Relaxed surfaces of Hf3Sn2O8 (Pc)

Miller indices refer to the conventional cell with roughly a = 13.0 Å, b = 5.2 Å, c = 5.3 Å, beta = 94.1°. A slab's termination, or an adsorbate's site, needn't be the most stable one. Unless it was free, the lattice is the bulk crystal's, which may come from another functional.

A (100) slab (6 Hf, 16 O and 4 Sn atoms), relaxed in r2SCAN with the first 10 atoms held:
26
Lattice="5.209 0 0 0 5.329 0 0 0 25.0777" pbc="T T F"
O 2.656 1.557 11.106
O 2.553 4.221 11.106
O 5.179 1.384 11.651
O 0.03 4.049 11.651
Hf 3.7 0.106 12.504
Hf 1.509 2.77 12.504
O 2.191 1.017 13.542
O 3.018 3.682 13.542
O 4.793 0.092 14.231
O 0.416 2.757 14.231
Sn 1.475 1.981 7.5
Sn 3.734 4.645 7.5
O 2.082 0.182 8.411
O 3.127 2.846 8.411
O 0.464 1.994 9.29
O 4.745 4.658 9.29
Hf 1.095 0.189 10.254
Hf 4.114 2.853 10.254
Hf 1.102 1.015 15.274
Hf 4.107 3.679 15.274
O 2.612 2.382 16.182
O 2.597 5.047 16.182
O 5.18 2.251 16.646
O 0.029 4.916 16.646
Sn 3.746 0.974 17.577
Sn 1.463 3.639 17.577

A (010) slab (12 Hf, 32 O and 8 Sn atoms), relaxed in r2SCAN with the first 18 atoms held:
52
Lattice="5.329 0 0 -1.1619 13.1516 0 0 0 25.3684" pbc="T T F"
Hf 1.268 1.141 11.175
Sn 2.134 6.215 11.232
Sn -0.68 9.289 11.222
Hf 4.841 3.915 11.58
Hf 2.855 12.045 11.586
O -0.674 11.082 12.227
O 1.254 2.869 12.268
O 2.546 0.289 12.654
O 5.211 0.289 12.714
O 0.752 5.282 12.709
O 3.417 5.282 12.659
O 3.918 2.869 13.1
O 1.991 11.082 13.141
Hf 2.176 3.915 13.789
Hf 0.19 12.045 13.782
Sn -0.53 6.215 14.137
Sn 1.985 9.289 14.147
Hf 3.932 1.141 14.193
O 1.456 4.422 7.272
O 0.081 0.135 7.731
O 1.793 11.503 7.785
Sn -0.318 5.035 7.95
O 4.106 2.96 8.099
Sn 2.051 9.629 8.643
Hf 0.18 12.086 8.706
Hf 2.334 3.729 8.841
Hf 4.161 1.064 8.941
O 2.014 1.863 9.361
O 0.059 10.172 9.414
O 0.754 4.688 9.948
O 1.58 12.871 10.107
O 3.399 4.724 10.249
O -1.098 12.884 10.204
O 4.8 2.119 10.548
O 2.836 10.228 10.541
O 2.136 2.119 14.82
O 0.172 10.228 14.828
O 0.734 4.724 15.12
O 1.567 12.884 15.165
O -1.085 12.871 15.261
O 3.418 4.688 15.42
O 4.678 1.863 16.007
O 2.724 10.172 15.954
Hf 1.496 1.064 16.427
Hf 4.998 3.729 16.528
Sn -0.613 9.629 16.726
Hf 2.844 12.086 16.662
O 1.442 2.96 17.27
Sn 2.347 5.035 17.419
O 2.745 0.135 17.638
O -0.871 11.503 17.583
O 4.12 4.422 18.096

A (211) slab (24 Hf, 64 O and 16 Sn atoms), relaxed in r2SCAN with the first 45 atoms held:
104
Lattice="7.452 0 0 -1.0006 15.5315 0 0 0 26.9893" pbc="T T F"
O -0.129 13.341 11.051
O 6.685 7.882 11.217
O 3.5 13.771 11.231
Sn 4.517 2.73 11.615
O 6.298 3.798 11.615
Hf 1.3 8.674 11.559
O 3.007 9.788 11.737
Sn 5.521 14.609 11.651
Sn 0.567 2.608 11.809
Hf 4.737 8.517 11.809
Sn 1.586 14.494 11.833
Hf 6.99 5.748 11.991
Hf 3.764 11.672 12
O 5.491 10.401 12.058
O 1.274 4.507 12.157
Hf 2.978 5.592 12.239
Hf -0.238 11.522 12.24
O 5.045 6.397 12.556
O 1.793 12.359 12.614
O 1.181 6.915 12.758
O 5.441 12.799 12.778
O 0.527 9.727 13.131
O 3.818 3.864 13.181
O 0.04 2.42 13.808
O 4.335 8.483 13.815
O 6.878 5.366 14.196
O 3.682 11.359 14.205
O 3.044 5.901 14.371
O -0.141 11.789 14.385
Hf 5.111 6.693 14.713
Sn 0.876 0.749 14.769
O 2.657 1.817 14.769
Sn 1.88 12.627 14.805
O 6.817 7.807 14.891
Sn 4.378 0.627 14.963
Hf 1.096 6.536 14.964
Sn 5.396 12.513 14.987
Hf 3.349 3.766 15.146
O 1.85 8.419 15.213
Hf 0.123 9.691 15.155
O 5.085 2.525 15.312
Hf 6.789 3.611 15.393
Hf 3.573 9.54 15.394
O 1.404 4.415 15.711
O 5.603 10.377 15.768
O -0.181 6.572 7.456
O 4.197 12.237 7.519
O -0.093 14.994 7.578
O 3.475 15.089 7.743
Sn 6.405 0.464 8.022
O 6.683 9.377 7.98
O 2.909 9.645 8.035
Sn 2.685 0.671 8.096
Sn 0.625 4.895 8.192
O 2.454 5.935 8.316
Hf 4.915 10.629 8.419
O -0.74 11.747 8.471
Sn 4.103 4.647 8.575
Hf 0.909 10.367 8.666
O 1.688 12.326 8.694
O 4.819 6.568 8.783
Hf 3.457 13.353 8.943
Hf 6.601 7.543 8.999
Hf 3.13 7.781 8.957
Hf -0.016 13.516 8.971
O 5.472 14.367 9.41
O 1.191 8.372 9.466
O 1.619 14.763 9.643
O 4.777 8.886 9.681
O -0.057 5.792 10.003
O 4.262 11.677 10.007
O 3.688 4.443 10.639
O 0.574 10.518 10.634
O 3.045 7.346 11.022
O 5.014 4.934 15.922
O 1.814 10.814 15.899
O -0.043 1.792 16.323
O 4.3 7.673 16.307
O 0.678 6.506 16.957
O 4.182 0.49 17.092
O 3.244 3.461 17.267
O 0.08 9.362 17.343
O 6.914 3.975 17.475
O 3.709 9.788 17.517
O 1.462 0.564 18.025
Hf 4.937 4.543 17.973
Hf 1.467 4.782 17.997
Sn 5.764 10.549 18.014
Hf 7.176 1.963 18.276
O 3.251 5.762 18.332
Hf 3.991 7.72 18.282
Sn 1.796 10.365 18.275
Hf 3.192 1.675 18.435
O 5.656 6.345 18.479
Hf 0.003 7.477 18.566
Sn 3.781 14.577 18.638
O 5.177 2.676 18.852
O 2.021 8.311 18.89
O 1.374 2.899 18.991
O 6.598 0.091 19.058
O 5.646 8.717 19.05
Sn -0.027 14.582 19.227
O 0.705 5.856 19.444
O 3.589 0.28 19.77

A (10-1) slab (18 Hf, 48 O and 12 Sn atoms), relaxed in r2SCAN with the first 37 atoms held:
78
Lattice="5.209 0 0 0 13.796 0 0 0 30.6631" pbc="T T F"
O 4.752 0.215 11.754
O 2.191 9.45 12.082
Sn 3.746 1.927 12.289
O 5.184 6.119 12.324
Hf 1.098 12.833 12.286
O 2.616 6.52 12.58
O 2.095 0.8 12.852
O 5.179 11.142 13.003
O 2.656 11.61 13.332
Sn 1.452 4.812 13.36
O 0.416 8.268 13.532
Hf 4.105 6.992 14.095
Hf 1.509 9.911 14.067
O 0.457 13.207 14.294
O 3.018 8.646 14.622
Sn 1.463 1.122 14.829
Hf 4.111 12.028 14.826
O 0.025 5.314 14.865
O 2.593 5.715 15.12
O 3.114 13.791 15.392
O 0.03 10.337 15.543
Sn 3.757 4.007 15.9
O 2.553 10.805 15.872
O 4.793 7.463 16.072
Hf 1.104 6.187 16.635
Hf 3.7 9.106 16.607
O 4.752 12.402 16.834
O 2.191 7.841 17.162
Sn 3.746 0.317 17.37
O 5.184 4.509 17.405
Hf 1.098 11.223 17.366
O 2.616 4.911 17.66
O 2.095 12.986 17.932
O 5.179 9.532 18.083
Sn 1.452 3.202 18.44
O 2.656 10 18.412
O 0.416 6.658 18.612
O 3.195 8.028 7.558
Sn 1.995 1.116 8.092
Sn 1.92 6.605 8.199
O 2.916 12.945 8.231
O 0.43 10.123 8.292
O 0.526 13.605 8.73
Hf 4.265 8.833 8.986
Hf 1.493 11.588 9.063
O 0.189 7.1 9.636
O 2.998 10.316 9.566
Hf 4.074 13.486 9.824
O 3.13 1.443 9.959
O 2.712 7.376 10.103
O 0.06 11.838 10.55
Sn 3.863 5.709 10.72
O 2.558 12.405 10.862
O 4.827 9.098 11.044
Hf 1.147 7.794 11.528
Hf 3.704 10.675 11.582
Hf 4.129 5.404 19.204
Hf 1.497 8.307 19.164
O 0.277 11.737 19.302
O 2.882 6.898 19.784
O 0.255 3.875 19.939
Sn 1.419 13.324 19.938
Hf 4.044 10.511 19.961
O 2.926 4.132 20.491
O 5.191 8.844 20.525
O 2.785 12.001 20.696
O 2.529 9.115 21.017
O 4.994 6.085 21.088
Sn 4.391 2.684 21.446
Hf 1.403 5.03 21.593
Hf 3.791 7.539 21.764
O 4.817 11.021 21.898
Hf 0.956 9.651 22.36
O 0.517 3.671 22.631
O 2.414 6.396 22.579
Sn 3.348 12.234 22.839
O 4.97 8.319 23.141
O 2.178 10.706 23.426
